Relaxed structures: I4/mcm Zr2Ni(101) on Pnnm NiSb2(010)

3 cells of Zr2Ni(101) on 4 of NiSb2(010), with [010] along [101]; the film is strained by +1.5% and −2.4% in the plane and +0.7% along its normal. The learned potential PET-MAD placed the film on the substrate, for up to three pairs of terminations. DFT then relaxed up to 6 Å on each side of the interface, with the rest of the substrate held and the rest of the film rigid, and the same atoms of each slab alone.

The interface (34 Ni, 32 Sb and 36 Zr atoms), relaxed in r2SCAN+rVV10:
102
Lattice="3.848 5.172 0 -11.5439 5.172 0 0 0 38.4" pbc="T T F"
Sb -7.698 3.718 7.529
Sb -3.85 3.718 7.529
Sb -0.002 3.718 7.529
Sb -7.698 8.89 7.529
Ni -1.926 2.536 8.634
Ni -9.622 7.708 8.634
Ni -5.774 7.708 8.634
Ni -1.926 7.708 8.634
Sb 0 0.966 9.161
Sb -7.696 6.138 9.161
Sb -3.848 6.138 9.161
Sb 0 6.138 9.161
Sb -5.773 3.743 10.757
Sb -1.925 3.743 10.757
Sb 1.923 3.743 10.757
Sb -5.773 8.915 10.757
Ni -0.001 0.005 11.602
Ni -7.697 5.177 11.602
Ni -3.849 5.177 11.602
Ni -0.001 5.177 11.602
Sb -1.924 1.45 12.476
Sb -9.62 6.622 12.476
Sb -5.772 6.622 12.476
Sb -1.924 6.622 12.476
Sb -7.69 3.986 13.81
Sb -3.887 3.995 13.842
Sb 0.01 4.094 13.876
Sb -7.685 9.323 13.9
Ni 1.937 2.685 14.733
Ni -5.814 7.777 14.685
Ni -1.928 2.64 14.775
Ni -1.949 7.697 14.755
Sb -7.749 6.33 15.427
Sb -3.918 6.268 15.566
Sb 0.01 1.277 15.686
Sb 0.015 6.31 15.722
Sb -5.934 8.944 16.936
Sb -1.869 3.914 16.979
Sb 2.027 3.851 17.031
Sb -5.848 3.546 17.095
Ni -7.796 5.057 17.528
Ni -3.98 5.034 17.772
Ni 0.069 0.206 17.986
Ni 0.096 5.142 17.996
Sb -5.978 6.432 18.402
Sb -9.268 6.487 18.926
Sb -2.034 1.466 19.07
Sb -3.117 6.795 19.264
Zr -2.025 4.247 19.89
Zr 2.838 4.008 20.026
Zr -7.38 4.343 20.047
Ni -4.685 4.913 20.362
Ni 0.451 4.871 20.507
Zr -4.532 2.272 20.586
Ni -10.019 4.74 20.586
Zr 0.27 2.103 20.801
Zr -6.011 7.361 21.106
Zr -2.147 1.449 22.226
Zr -8.625 6.589 22.167
Zr -3.292 6.674 22.209
Ni -3.374 3.871 22.372
Ni 1.654 3.806 22.476
Ni -8.505 3.871 22.515
Zr -5.938 4.62 22.782
Zr -0.874 4.615 22.799
Zr -7.378 9.741 22.873
Zr 0.377 2.118 24.194
Zr -4.68 2.167 24.172
Zr -6.012 7.288 24.243
Ni -2.165 2.899 24.537
Ni -8.615 8.01 24.548
Ni -3.412 8.056 24.536
Zr -8.616 5.251 24.91
Zr -3.458 5.291 24.913
Zr 1.622 5.266 24.915
Zr -6.021 4.644 26.251
Zr -0.89 4.644 26.251
Zr -7.303 9.816 26.251
Ni -0.912 1.886 26.58
Ni -7.325 7.058 26.58
Ni -2.194 7.058 26.58
Zr -3.471 2.619 26.971
Zr 1.66 2.619 26.971
Zr -4.753 7.79 26.971
Zr -8.632 5.322 28.301
Zr -3.501 5.322 28.301
Zr 1.63 5.322 28.301
Ni 0.313 0.915 28.659
Ni -6.1 6.087 28.659
Ni -0.97 6.087 28.659
Zr -6.086 3.3 28.993
Zr -0.955 3.3 28.993
Zr -7.368 8.472 28.993
Zr -3.443 2.611 30.302
Zr 1.687 2.611 30.302
Zr -4.726 7.783 30.302
Ni -9.801 5.088 30.585
Ni -4.67 5.089 30.585
Ni 0.46 5.088 30.585
Zr -0.788 0.561 30.908
Zr -7.201 5.733 30.908
Zr -2.07 5.733 30.908

The strained slab of I4/mcm Zr2Ni(101) alone (18 Ni and 36 Zr atoms), relaxed in r2SCAN+rVV10:
54
Lattice="3.848 5.172 0 -11.5439 5.172 0 0 0 24" pbc="T T F"
Zr -7.523 4.264 6.614
Zr -2.391 4.267 6.614
Zr 2.739 4.264 6.615
Ni -10.012 4.852 6.981
Ni -4.881 4.853 6.98
Ni 0.25 4.854 6.981
Zr 0.32 2.152 7.274
Zr -6.095 7.324 7.274
Zr -0.963 7.326 7.274
Zr -2.167 1.468 8.596
Zr -8.58 6.64 8.597
Zr -3.45 6.64 8.596
Ni -8.569 3.849 8.898
Ni -3.438 3.849 8.896
Ni 1.693 3.849 8.898
Zr -6.038 4.596 9.263
Zr -0.907 4.596 9.263
Zr -7.321 9.768 9.264
Zr -4.741 2.141 10.614
Zr 0.39 2.141 10.614
Zr -6.024 7.312 10.614
Ni -2.191 2.891 10.989
Ni -8.604 8.063 10.989
Ni -3.473 8.062 10.989
Zr -8.635 5.29 11.332
Zr -3.504 5.29 11.333
Zr 1.627 5.29 11.333
Zr -6.048 4.656 12.679
Zr -0.917 4.656 12.679
Zr -7.33 9.828 12.679
Ni -0.939 1.898 13.008
Ni -7.352 7.07 13.008
Ni -2.221 7.07 13.008
Zr -3.498 2.631 13.399
Zr 1.633 2.631 13.399
Zr -4.781 7.803 13.399
Zr -8.659 5.335 14.729
Zr -3.528 5.335 14.729
Zr 1.602 5.335 14.729
Ni 0.286 0.927 15.087
Ni -6.127 6.099 15.087
Ni -0.997 6.099 15.087
Zr -6.113 3.312 15.421
Zr -0.982 3.312 15.421
Zr -7.396 8.484 15.421
Zr -3.47 2.624 16.73
Zr 1.66 2.624 16.73
Zr -4.753 7.796 16.73
Ni -9.828 5.101 17.013
Ni -4.697 5.101 17.013
Ni 0.433 5.101 17.013
Zr -0.815 0.573 17.336
Zr -7.228 5.745 17.336
Zr -2.098 5.745 17.336
